Relaxed structures: amorphous SiO2/HfO2 with an oxide layer of 75% V and 25% Al

Each slab has the added oxide between SiO2 below and HfO2 above. Learned potentials melted, quenched and relaxed it. DFT then relaxed only its middle, for up to 12 steps.

A slab (Al2Hf24O114Si24V6), relaxed in r2SCAN:
170
Lattice="10.5 0 0 0 10.5 0 0 0 30" pbc="T T F"
O 3.696 0.195 5.482
O 1.957 2.213 5.52
O 0.95 10.071 5.569
O 6.264 9.827 5.682
Si 2.177 0.62 5.942
O 9.173 5.46 5.946
O 7.103 7.134 5.855
O 8.821 9.131 5.865
O 6.562 4.452 5.95
O 1.336 4.87 6.036
O 0.394 7.495 6.197
Si 5.102 0.3 6.338
O 3.919 3.954 6.295
Si 7.304 8.705 6.31
Si 2.313 3.588 6.386
Si 7.601 5.665 6.392
Si 10.387 9.056 6.353
O 5.554 1.892 6.458
Si 0.138 5.901 6.547
Si 5.445 3.518 6.752
O 2.238 0.575 7.551
O 4.855 10.169 7.823
O 2.057 3.175 7.934
O 6.982 8.707 7.924
O 10.259 9.547 7.896
O 7.612 5.646 8.015
O 0.058 5.784 8.161
O 5.776 3.847 8.342
Si 1.889 1.726 8.618
O 4.657 7.613 8.728
Si 5.565 8.991 8.688
O 0.335 1.472 9.014
Si 6.919 4.729 9.146
O 2.37 6.614 9.229
Si 10.296 10.442 9.224
Si 0.979 5.834 9.488
O 8.857 0.12 10.037
O 2.603 1.969 10.047
O 7.6 3.45 9.967
Si 3.658 7.24 9.988
O 1.312 4.379 10.077
O 6.402 5.735 10.24
O 5.855 9.449 10.193
O 4.022 4.057 10.392
O 0.773 9.893 10.433
O 0.1 6.696 10.554
Si 2.58 3.515 10.659
O 3.22 8.631 10.75
O 5.987 1.399 11.104
Al 5.173 5.025 11.232
Si 6.943 2.764 11.301
O 4.178 6.462 11.301
Si 5.864 10.35 11.502
Si 8.604 0.468 11.605
O 8.244 1.986 11.971
Si 0.864 10.336 11.994
Si 10.362 6.659 12.13
O 6.128 3.837 12.161
O 7.381 9.937 12.208
O 2.242 3.637 12.257
Si 3.383 8.906 12.328
O 1.417 1.284 12.362
O 9.543 5.316 12.529
O 4.648 9.929 12.485
O 9.81 10.431 12.545
O 9.666 7.962 12.69
O 1.383 6.405 12.811
O 1.892 9.374 12.783
Si 1.472 2.63 13.234
O 3.618 7.743 13.515
Al 8.35 8.773 13.501
O 10.429 2.973 13.67
V 9.59 4.483 14.063
V 2.43 6.669 14.138
O 7.653 7.419 14.302
O 5.772 1.288 14.628
O 2.355 2.59 14.569
O 7.955 4.738 14.709
O 8.218 9.99 14.814
O 0.091 5.303 14.989
O 3.214 5.393 15.077
O 5.663 6.063 15.144
Si 7.285 6.171 15.21
O 1.516 7.57 15.202
O 2.395 10.479 15.738
O 5.183 3.613 15.835
Si 4.623 5.121 15.902
V 5.8 1.939 16.051
Hf 2.385 1.847 16.321
O 10.155 9.621 16.443
V 8.488 10.151 16.474
Hf 1.528 9.033 16.556
O 7.355 1.302 16.811
O 0.529 1.894 16.84
O 7.638 6.262 16.788
O 4.376 1.341 16.905
O 3.495 7.94 17.191
O 7.649 8.967 17.225
O 4.435 5.495 17.512
O 2.631 3.068 18.27
V 3.999 7.011 18.424
O 9.169 0.371 18.535
O 1.411 8.525 18.509
O 2.267 0.535 18.587
O 5.8 2.886 18.598
O 9.109 2.901 18.619
Hf 7.823 7.034 18.555
O 9.632 5.796 18.741
O 5.689 7.52 18.69
O 9.559 8.101 18.716
Hf 0.323 1.704 18.751
O 2.105 6.165 18.821
O 5.771 0.265 18.889
Hf 4.098 1.63 19.004
Hf 7.47 1.673 18.999
V 0.482 7.008 19.338
Hf 2.383 4.355 19.938
O 3.749 8.293 19.898
O 0.629 3.214 20.099
Hf 5.756 4.234 20.134
Hf 9.267 4.271 20.067
O 7.408 5.629 20.14
Hf 5.619 9.237 20.093
Hf 2.168 9.604 20.087
Hf 9.207 9.554 20.13
O 7.49 8.425 20.167
O 4.004 3.066 20.443
O 4.142 5.595 20.388
O 0.443 0.334 20.498
O 7.483 3.131 20.498
O 3.918 0.261 20.593
O 7.675 0.433 20.621
O 0.56 5.632 20.623
O 0.507 8.153 20.681
O 2.263 4.466 22.208
O 5.765 4.465 22.205
O 9.26 4.464 22.207
O 2.256 9.715 22.208
O 5.76 9.715 22.208
O 9.259 9.714 22.209
O 2.264 1.742 22.408
O 5.766 1.744 22.405
O 9.263 1.743 22.406
O 2.263 6.994 22.402
O 5.762 6.993 22.4
O 9.263 6.992 22.402
Hf 0.512 0.631 22.694
Hf 4.016 0.632 22.693
Hf 7.513 0.63 22.694
Hf 0.513 5.881 22.69
Hf 4.012 5.881 22.688
Hf 7.513 5.881 22.687
Hf 2.264 3.216 23.795
Hf 5.766 3.22 23.793
Hf 9.263 3.216 23.794
Hf 2.262 8.468 23.793
Hf 5.761 8.465 23.792
Hf 9.261 8.467 23.793
O 0.512 2.07 24.222
O 4.017 2.073 24.219
O 7.514 2.074 24.219
O 0.514 4.512 24.163
O 4.016 4.513 24.162
O 7.513 4.516 24.165
O 0.512 7.322 24.215
O 4.013 7.321 24.216
O 7.51 7.322 24.212
O 0.51 9.762 24.167
O 4.01 9.763 24.164
O 7.511 9.763 24.169

A slab (Al2Hf24O114Si24V6), relaxed in r2SCAN:
170
Lattice="10.5 0 0 0 10.5 0 0 0 30" pbc="T T F"
O 8.274 3.358 5.433
O 6.327 1.685 5.514
O 5.627 4.313 5.748
O 10.084 5.055 5.842
O 4.597 10.316 5.874
O 1.891 0.118 5.973
Si 6.782 3.162 6.004
O 0.167 2.249 6.147
Si 9.652 3.538 6.288
O 1.067 7.062 6.295
O 9.02 7.674 6.314
O 9.786 10.264 6.274
Si 5.993 0.391 6.442
O 7.184 9.766 6.376
O 3.271 8.268 6.514
O 3.303 5.57 6.589
Si 3.222 9.884 6.594
Si 0.534 0.724 6.676
Si 10.114 6.482 6.652
Si 8.67 9.215 6.804
Si 4.653 4.762 7.013
Si 2.508 6.942 7.006
O 6.888 3.154 7.633
O 4.352 3.371 7.85
O 9.363 3.619 7.872
O 5.704 0.952 7.965
O 5.41 5.811 7.979
O 3.261 10.345 8.146
O 9.987 6.098 8.244
O 0.81 0.624 8.306
Si 5.638 2.513 8.439
O 8.748 9.251 8.426
O 2.224 7.022 8.599
Si 9.175 4.836 8.91
O 6.569 7.898 8.924
Si 2.168 0.381 9.195
O 7.698 5.417 9.174
Si 6.348 6.304 9.179
Si 7.74 8.796 9.578
O 2.682 1.846 9.775
O 5.864 2.913 9.987
Si 1.874 6.762 10.134
O 1.664 5.173 10.238
O 7.249 10.19 10.205
O 9.733 4.291 10.327
O 5.583 5.658 10.493
O 2.173 9.963 10.539
O 8.201 7.767 10.769
O 0.567 7.457 10.883
O 4.78 10.132 11.012
Si 5.507 4.1 11.108
Si 0.58 4.439 11.198
O 3.045 7.217 11.17
Si 2.799 2.554 11.261
O 3.92 3.71 11.401
Si 6.306 10.285 11.504
O 1.309 3.092 11.662
Si 3.318 10.315 11.678
O 6.514 1.155 12.292
O 3.116 1.299 12.258
O 6.464 4.076 12.387
Si 0.173 7.033 12.416
Si 7.802 7.806 12.353
O 0.216 5.42 12.456
O 6.773 9.048 12.462
Si 3.038 7.664 12.714
O 3.247 9.243 12.879
O 9.324 7.725 12.951
O 6.931 6.668 13.146
O 1.465 7.548 13.427
O 4.138 6.79 13.454
O 8.573 2.621 13.611
V 7.337 1.5 13.819
Hf 7.477 4.32 14.218
Si 5.6 6.758 14.166
O 7.852 10.429 14.416
O 6.312 2.398 14.727
O 9.045 5.333 14.843
O 2.175 3.214 14.894
O 5.75 5.332 14.906
O 5.691 8.005 15.133
Al 1.212 8.316 15.265
O 10.042 8.711 15.356
O 2.206 9.719 15.599
V 8.703 9.716 15.807
O 1.6 6.899 16.241
V 2.349 3.467 16.442
O 7.496 4.06 16.364
O 5.044 10.205 16.419
O 9.214 0.519 16.522
O 3.609 4.638 16.62
V 2.518 0.496 16.777
Hf 9.358 4.958 16.791
V 5.61 8.782 16.801
O 7.514 8.839 16.795
O 3.536 2.003 16.856
O 0.597 3.959 16.933
Hf 5.692 4.797 16.997
O 1.082 1.318 17.062
O 3.987 7.812 17.171
O 6.388 6.441 17.633
V 2.581 7.092 17.677
O 9.438 6.514 18.023
O 2.87 10.366 18.258
O 5.66 3.529 18.524
O 9.047 3.735 18.562
O 1.619 8.193 18.624
O 5.822 8.851 18.609
O 2.167 3.147 18.749
Hf 0.213 2.325 18.755
O 2.846 5.853 18.815
O 5.689 1.073 18.851
O 9.001 1.226 18.858
Hf 7.564 7.653 18.855
O 9.287 8.81 18.899
Hf 4.043 2.297 19.118
Hf 7.316 2.277 19.244
Al 0.049 7.571 19.325
O 0.665 0.713 19.945
O 0.408 6.009 20.153
O 7.793 6.261 20.178
Hf 2.067 4.622 20.262
Hf 9.1 4.886 20.327
Hf 2.241 9.825 20.265
Hf 5.602 10.091 20.287
Hf 9.164 10.251 20.303
O 3.747 0.806 20.443
O 7.362 0.796 20.641
O 0.368 3.443 20.594
O 7.381 8.826 20.633
O 3.763 3.56 20.673
O 3.919 8.771 20.705
O 7.638 3.469 20.751
O 0.423 8.732 20.761
O 2.164 4.675 22.383
O 5.666 4.679 22.384
O 9.157 4.679 22.385
O 2.164 9.924 22.378
O 5.665 9.928 22.379
O 9.156 9.928 22.379
O 2.167 2.149 22.573
O 5.669 2.151 22.579
O 9.167 2.152 22.577
O 2.167 7.398 22.575
O 5.667 7.4 22.579
O 9.166 7.401 22.577
Hf 0.417 3.264 22.865
Hf 3.917 3.264 22.865
Hf 7.417 3.269 22.868
Hf 0.417 8.512 22.861
Hf 3.919 8.513 22.862
Hf 7.416 8.518 22.865
Hf 2.167 0.676 23.961
Hf 5.668 0.678 23.965
Hf 9.166 0.679 23.963
Hf 2.167 5.927 23.965
Hf 5.668 5.928 23.969
Hf 9.165 5.929 23.968
O 0.416 4.633 24.336
O 3.917 4.633 24.338
O 7.415 4.635 24.346
O 0.414 9.883 24.331
O 3.916 9.882 24.333
O 7.415 9.884 24.341
O 0.418 1.824 24.39
O 3.917 1.823 24.391
O 7.418 1.826 24.391
O 0.418 7.075 24.391
O 3.916 7.075 24.392
O 7.418 7.077 24.393

A slab (Al2Hf24O114Si24V6), relaxed in r2SCAN:
170
Lattice="10.5 0 0 0 10.5 0 0 0 30" pbc="T T F"
O 10.432 10.447 5.288
O 2.629 0.649 5.388
O 0.204 5.222 5.386
O 7.85 9.579 5.411
O 2.8 4.302 5.505
O 0.784 2.546 5.566
O 5.471 4.987 5.617
O 8.093 5.905 5.577
O 9.876 7.841 5.739
O 6.049 7.687 5.77
O 5.212 10.276 5.785
Si 1.084 0.961 5.869
Si 1.238 4.073 5.967
Si 9.383 9.387 5.981
O 4.524 2.376 6.101
Si 6.55 6.152 6.084
Si 9.622 6.257 6.086
Si 4.257 4.004 6.2
Si 6.425 9.243 6.169
Si 4.026 0.804 6.257
O 1.032 0.646 7.457
O 1.184 4.244 7.579
O 9.28 9.691 7.586
O 6.723 6.075 7.678
O 9.85 6.064 7.705
O 3.598 0.367 7.79
O 4.113 4.438 7.758
O 6.734 9.429 7.771
Si 8.024 10.09 8.534
Si 2.177 0.593 8.579
O 7.815 1.216 8.625
Si 0.467 5.274 8.599
O 5.628 2.714 8.904
O 8.07 3.696 9.173
Si 4.716 4.018 9.195
O 1.703 6.115 9.224
Si 6.612 6.34 9.243
Si 7.113 2.422 9.431
O 1.81 9.831 9.538
O 2.23 1.834 9.597
O 5.977 7.758 9.656
O 5.617 5.203 9.813
O 10.278 4.703 9.941
O 8.048 6.183 9.972
O 8.206 9.431 9.98
Si 8.704 4.728 10.25
O 3.675 3.736 10.376
O 3.518 7.46 10.406
Si 2.095 6.77 10.636
Si 4.962 7.961 10.883
O 6.892 2.334 11.031
Si 2.88 2.454 10.968
O 0.977 7.86 11.013
Si 1.258 9.448 11.011
O 4.876 9.504 11.321
O 10.316 10.052 11.394
Si 8.769 9.591 11.476
O 3.907 1.39 11.702
O 8.393 4.305 11.78
O 1.809 2.923 12.029
O 2.208 5.867 12
O 5.489 7.069 12.127
O 2.356 9.836 12.141
Si 7.118 3.382 12.248
O 7.943 0.208 12.262
O 8.524 8.18 12.307
Si 3.888 10.379 12.281
O 5.873 4.372 12.535
O 9.848 1.905 12.889
Si 5.622 5.835 13.155
Si 8.473 1.258 13.396
O 7.397 2.481 13.542
V 2.448 5.942 13.73
Hf 0.868 2.702 13.788
O 4.43 10.102 13.813
V 8.051 7.644 13.906
O 4.202 5.773 13.95
O 6.983 6.218 14.019
O 1.63 4.626 14.315
O 1.783 7.326 14.442
O 7.005 8.867 14.537
O 2.113 1.388 14.574
O 8.629 0.436 14.732
O 9.412 7.49 14.794
V 5.364 9.29 15.121
O 10.434 2.903 15.564
O 4.837 7.79 15.65
Al 0.656 7.798 15.838
O 4.293 1.878 16.114
V 2.735 1.626 16.183
O 0.011 9.458 16.243
O 5.538 10.169 16.486
Hf 8.94 0.315 16.644
O 3.61 5.177 16.608
O 0.443 6.165 16.616
O 6.023 4.485 16.719
O 8.668 4.564 16.77
O 7.676 2.015 16.912
Hf 0.167 4.169 17.035
O 2.134 3.003 17.089
Hf 5.364 6.497 17.243
V 7.375 3.665 17.314
O 1.811 8.182 17.326
O 2.388 0.338 17.426
O 7.867 9.468 17.549
O 7.219 6.85 17.585
Al 0.878 9.68 17.906
O 10.276 0.666 18.147
V 3.339 4.441 18.072
O 1.765 4.873 18.53
Hf 0.959 6.862 18.585
O 5.023 8.16 18.554
Hf 6.23 10.02 18.655
O 9.958 3.352 18.769
O 10.225 8.49 18.807
O 4.405 5.666 18.882
O 4.098 2.99 18.99
O 9.71 5.981 19.03
Hf 8.348 7.668 18.988
O 7.161 3.793 19.113
Hf 2.83 1.131 19.255
O 4.64 0.531 19.527
O 7.105 1.103 19.497
Hf 10.232 1.672 19.9
O 1.644 10.184 19.904
Hf 5.764 2.442 20.138
O 1.576 2.502 20.148
O 2.232 6.778 20.097
O 7.278 9.051 20.059
Hf 8.869 4.513 20.22
Hf 4.181 7.362 20.236
O 7.722 6.324 20.451
O 8.95 2.601 20.997
O 4.965 6.145 21.524
O 5.16 8.721 21.484
O 0.123 4.834 21.623
O 5.71 3.667 21.707
O 0.278 0.957 21.83
O 5.581 1.238 21.923
O 2.847 4.742 21.925
O 0.323 8.14 21.881
O 2.769 8.204 21.866
O 2.786 1.086 22.011
Hf 1.946 2.949 22.153
O 8.041 4.442 22.215
Hf 1.74 6.404 22.171
Hf 1.658 9.9 22.235
Hf 6.773 9.899 22.159
Hf 6.982 6.269 22.342
O 8.017 8.294 22.386
O 8.092 0.81 22.811
Hf 6.894 2.747 23.301
Hf 4.256 8.177 23.28
Hf 9.62 4.628 23.399
Hf 4.376 4.878 23.434
Hf 9.678 7.969 23.437
Hf 4.308 0.99 23.533
Hf 9.853 1.29 23.532
O 3.532 2.954 23.603
O 0.617 2.953 23.678
O 0.426 6.38 23.741
O 5.605 6.706 23.716
O 5.551 9.713 23.729
O 3.113 6.494 23.769
O 3.002 9.837 23.842
O 8.486 6.32 23.86
O 0.025 9.865 23.885
O 8.704 2.9 24.241
O 6.064 4.233 24.22
O 5.834 1.681 24.54

A slab (Al2Hf24O114Si24V6), relaxed in r2SCAN:
170
Lattice="10.5 0 0 0 10.5 0 0 0 30" pbc="T T F"
O 8.019 7.15 5.382
O 6.321 9.27 5.488
O 5.318 6.712 5.634
O 8.17 0.663 5.838
O 4.869 4.063 5.775
O 5.598 1.404 6.009
O 0.346 6.641 6.029
Si 6.573 7.713 5.96
O 3.066 2.214 6.187
Si 6.651 0.181 6.274
O 2.818 5.676 6.281
O 0.367 1.914 6.426
Si 4.449 5.534 6.375
Si 9.285 6.987 6.421
Si 4.62 2.615 6.507
O 8.524 3.012 6.607
Si 9.27 1.555 6.703
O 1.88 10.378 6.753
Si 1.857 1.486 6.984
Si 1.638 6.504 7.031
O 9.398 8.479 7.073
O 8.886 5.684 7.303
O 2.342 7.92 7.351
O 6.735 7.722 7.58
Si 8.494 4.187 7.719
O 6.513 10.289 7.872
O 9.37 0.597 8.026
O 4.791 5.529 7.97
Si 1.972 9.331 7.986
O 4.869 2.918 8.109
Si 9.541 9.507 8.329
O 7.057 4.287 8.42
O 1.124 5.967 8.498
O 2.27 1.735 8.572
O 9.59 3.572 8.747
Si 6.81 8.898 8.69
Si 5.484 4.293 8.764
O 0.569 9.319 8.822
O 3.149 9.835 8.978
O 8.311 9.061 9.321
Si 3.083 0.797 9.635
O 5.628 8.49 9.75
Si 1.565 6.59 10.028
O 3.06 7.273 10.007
O 4.458 1.459 10.15
O 5.107 4.135 10.319
Si 9.631 3.334 10.386
O 0.403 7.595 10.634
Si 4.283 8.191 10.664
O 2 0.701 10.841
O 8.326 2.462 10.841
O 0.475 2.667 11.089
Si 4.657 2.769 11.104
O 9.518 4.779 11.134
O 1.539 5.401 11.161
O 3.773 9.567 11.296
O 3.15 2.993 11.704
Si 1.816 2.03 11.816
O 4.753 7.399 12.04
O 5.929 2.429 12.068
Si 0.218 5.28 12.117
Si 7.516 2.16 12.225
Si 0.074 8.094 12.198
O 9.219 8.955 12.489
Al 2.556 10.052 12.472
O 1.348 8.868 12.732
O 7.868 0.699 12.766
O 10.338 6.629 12.904
O 6.61 8.982 12.968
O 1.976 1.142 13.154
O 0.375 4.136 13.314
Si 5.193 8.317 13.294
Si 8.029 9.676 13.344
O 8.144 3.219 13.366
O 4.066 9.512 13.72
V 9.648 3.284 14.223
O 4.544 1.717 14.542
O 10.133 1.671 14.459
O 5.345 7.4 14.626
O 2.04 6.582 15.02
O 8.195 9.656 14.954
V 4.315 0.254 15.073
O 9.542 3.925 15.76
O 2.744 0.069 15.949
O 6.366 5.308 15.959
O 5.656 10.268 15.965
V 10.017 1.009 16.181
V 5.662 6.693 16.186
O 2.05 4.373 16.433
O 0.015 10.014 16.413
V 2.168 6.086 16.506
O 8.406 1.21 16.774
O 4.002 6.539 16.947
Hf 7.453 9.825 16.883
O 6.712 7.796 17.127
O 0.541 1.966 17.224
O 0.422 6.027 17.336
Hf 0.282 4.034 17.443
O 1.673 8.079 17.407
V 2.46 9.622 17.377
O 3.933 9.171 17.863
O 8.556 9.021 18.432
O 6.599 0.351 18.562
O 1.908 0.252 18.675
O 9.151 3.776 18.663
O 6.095 3.175 18.756
O 2.428 5.729 18.862
O 5.893 5.914 18.876
Hf 4.141 6.992 19.049
O 9.523 1.049 19.132
Hf 7.698 2.172 19.092
Al 0.707 1.556 19.157
O 9.268 6.52 19.217
Hf 0.778 7.089 19.166
Hf 7.405 7.414 19.248
O 1.189 3.268 19.348
O 5.494 8.33 19.679
O 2.635 8.03 19.974
O 0.33 8.78 20.209
Hf 5.809 4.387 20.305
Hf 9.214 9.94 20.308
Hf 9.129 4.872 20.421
Hf 5.944 10.117 20.363
O 4.072 3.358 20.545
Hf 2.51 4.451 20.461
Hf 2.269 9.871 20.526
O 7.672 3.451 20.724
O 4.066 0.286 20.811
O 0.612 5.732 20.82
O 4.11 5.908 20.838
O 7.63 8.771 20.758
O 0.762 0.805 20.882
O 7.562 0.852 20.871
O 7.49 5.985 20.886
O 2.34 4.769 22.543
O 5.835 4.771 22.546
O 9.344 4.773 22.545
O 2.335 10.02 22.538
O 5.845 10.021 22.539
O 9.339 10.023 22.538
O 2.343 2.048 22.726
O 5.838 2.049 22.731
O 9.341 2.048 22.732
O 2.34 7.295 22.736
O 5.84 7.297 22.733
O 9.338 7.297 22.734
Hf 0.591 0.929 23.018
Hf 4.09 0.931 23.017
Hf 7.589 0.931 23.02
Hf 0.589 6.178 23.028
Hf 4.089 6.178 23.028
Hf 7.588 6.181 23.025
Hf 2.342 3.513 24.124
Hf 5.839 3.514 24.126
Hf 9.342 3.514 24.125
Hf 2.34 8.764 24.123
Hf 5.84 8.765 24.122
Hf 9.339 8.768 24.123
O 0.593 2.364 24.545
O 7.589 2.367 24.547
O 0.594 4.806 24.502
O 4.085 4.804 24.502
O 7.59 4.807 24.496
O 0.589 10.058 24.493
O 4.087 10.055 24.485
O 7.591 10.06 24.494
O 4.089 2.361 24.551
O 0.588 7.617 24.551
O 4.092 7.614 24.554
O 7.588 7.617 24.551

A slab (Al2Hf24O114Si24V6), relaxed in r2SCAN:
170
Lattice="10.5 0 0 0 10.5 0 0 0 30" pbc="T T F"
O 5.676 0.878 5.297
O 5.989 3.707 5.429
O 4.788 8.552 5.513
O 7.83 5.786 5.704
O 5.156 6.067 6.059
Si 5.198 10.013 6.116
Si 5.959 2.256 6.179
Si 6.423 5.077 6.205
O -0.001 6.681 6.152
O 2.629 6.923 6.191
Si 4.192 7.309 6.419
O 2.158 2.069 6.573
O 1.403 4.589 6.568
Si 8.938 6.659 6.559
O 8.448 8.192 6.552
O 8.978 0.225 6.787
O 7.445 2.252 6.802
O 3.774 10.405 6.785
Si 1.363 6.176 6.891
O 10.113 2.678 7.095
O 6.44 9.789 7.137
O 4.737 2.256 7.279
Si 1.163 3.161 7.255
Si 8.029 9.513 7.345
Si 3.377 1.341 7.369
Si 8.837 1.728 7.399
O 6.666 4.734 7.799
O 4.245 7.67 8.016
O 8.926 6.031 8.07
O 1.363 6.406 8.519
O 6.693 7.176 8.64
O 1.645 3.34 8.81
Si 7.486 5.762 8.753
O 2.813 1.052 8.866
O 8.643 1.626 9.007
O 8.263 9.516 8.955
Si 5.213 7.354 9.257
Si 2.605 2.436 9.76
Si 8.055 0.398 9.916
O 3.952 3.343 9.931
O 4.811 5.913 9.895
O 7.823 5.127 10.175
Si 1.355 6.427 10.167
O 6.457 0.335 10.403
O 5.376 8.425 10.357
Si 3.925 4.793 10.649
O 2.405 5.332 10.716
O 10.393 5.934 10.769
O 1.977 7.887 10.755
O 8.916 0.794 11.231
O 2.033 2.202 11.232
Si 5.58 9.73 11.241
Si 8.989 5.225 11.311
O 3.966 9.958 11.517
Si 2.515 9.143 11.698
O 1.368 10.274 11.69
O 9.109 3.666 11.844
O 4.468 4.573 12.164
Si 9.089 2.042 12.317
O 8.32 6.368 12.317
Si 1.497 1.231 12.415
O 6.6 9.225 12.443
O 5.498 6.821 12.826
O 0.077 1.785 12.915
V 7.088 7.533 12.952
O 2.615 8.683 13.268
O 7.939 1.725 13.367
Si 4.527 5.641 13.364
O 2.496 1.115 13.678
O 3.006 6.137 13.715
O 5.131 1.066 13.964
Al 6.784 1.097 14.455
O 7.432 7.647 14.471
Si 3.746 1.543 14.621
V 2.489 7.596 14.596
O 3.556 3.171 14.749
O 5.156 5.13 14.767
O 0.972 7.629 15.28
O 6.838 2.448 15.613
Si 4.13 4.298 15.72
O 7.099 10.224 15.665
O 3.629 7.928 15.8
O 9.664 1.723 16.044
O 3.701 1.089 16.19
O 9.586 9.413 16.345
O 3.029 5.323 16.355
O 1.303 0.128 16.63
O 0.373 5.68 16.759
V 10.155 0.558 16.981
O 1.747 3.101 16.965
V 6.631 3.23 17.029
O 4.936 3.724 17.026
O 7.696 4.563 17.045
V 7.712 9.432 17.015
O 8.143 7.679 17.066
Hf 10.413 7.705 17.256
V 1.416 4.646 17.564
Hf 3.671 6.869 17.604
Hf 2.455 1.286 17.685
O 5.575 6.534 17.679
O 1.833 7.879 17.84
O 8.613 0.151 18.09
O 6.844 2.119 18.305
Hf 7.398 6.133 18.257
O 6.505 9.307 18.29
O 0.323 1.286 18.705
O 0.254 4.212 18.81
O 2.664 5.326 18.766
O 9.44 6.638 18.933
O 3.207 10.396 19.01
O 0.01 9.048 19.067
O 6.921 4.464 19.662
O 3.66 7.54 19.672
Hf 1.965 8.816 19.682
O 2.407 2.293 19.768
Hf 9.448 0.161 19.933
O 6.834 7.135 20.083
Hf 7 2.475 20.237
Hf 0.562 2.999 20.228
O 7.453 0.416 20.315
Hf 6.547 9.141 20.303
O 9.187 2.224 20.521
O 5.135 2.124 20.69
Hf 3.041 5.89 20.71
Hf 3.555 0.956 20.759
O 1.274 7.217 20.811
Hf 9.716 7.051 20.856
Al 6.676 5.649 21.019
O 8.666 8.904 21.02
O 1.52 4.53 21.228
O 4.918 5.21 21.233
O 4.911 9.853 21.189
O 1.603 10.21 21.154
O 8.508 5.443 21.322
O 3.222 0.877 22.848
O 6.722 0.88 22.849
O 10.215 0.882 22.849
O 3.223 6.127 22.847
O 6.721 6.13 22.847
O 10.214 6.131 22.848
O 3.227 3.601 23.04
O 6.727 3.603 23.045
O 10.226 3.605 23.045
O 3.228 8.851 23.041
O 6.728 8.854 23.045
O 10.225 8.855 23.045
Hf 1.477 4.717 23.332
Hf 4.977 4.718 23.332
Hf 8.475 4.721 23.334
Hf 1.477 9.967 23.332
Hf 4.978 9.968 23.333
Hf 8.475 9.971 23.336
Hf 3.227 2.132 24.432
Hf 6.727 2.133 24.435
Hf 10.226 2.135 24.434
Hf 3.227 7.381 24.43
Hf 6.727 7.381 24.434
Hf 10.226 7.384 24.433
O 1.473 0.838 24.802
O 4.977 0.838 24.804
O 8.472 0.842 24.809
O 1.473 6.088 24.8
O 4.976 6.087 24.803
O 8.472 6.091 24.807
O 1.479 3.279 24.858
O 4.975 3.28 24.859
O 8.478 3.283 24.86
O 1.479 8.529 24.858
O 4.976 8.529 24.859
O 8.478 8.532 24.861
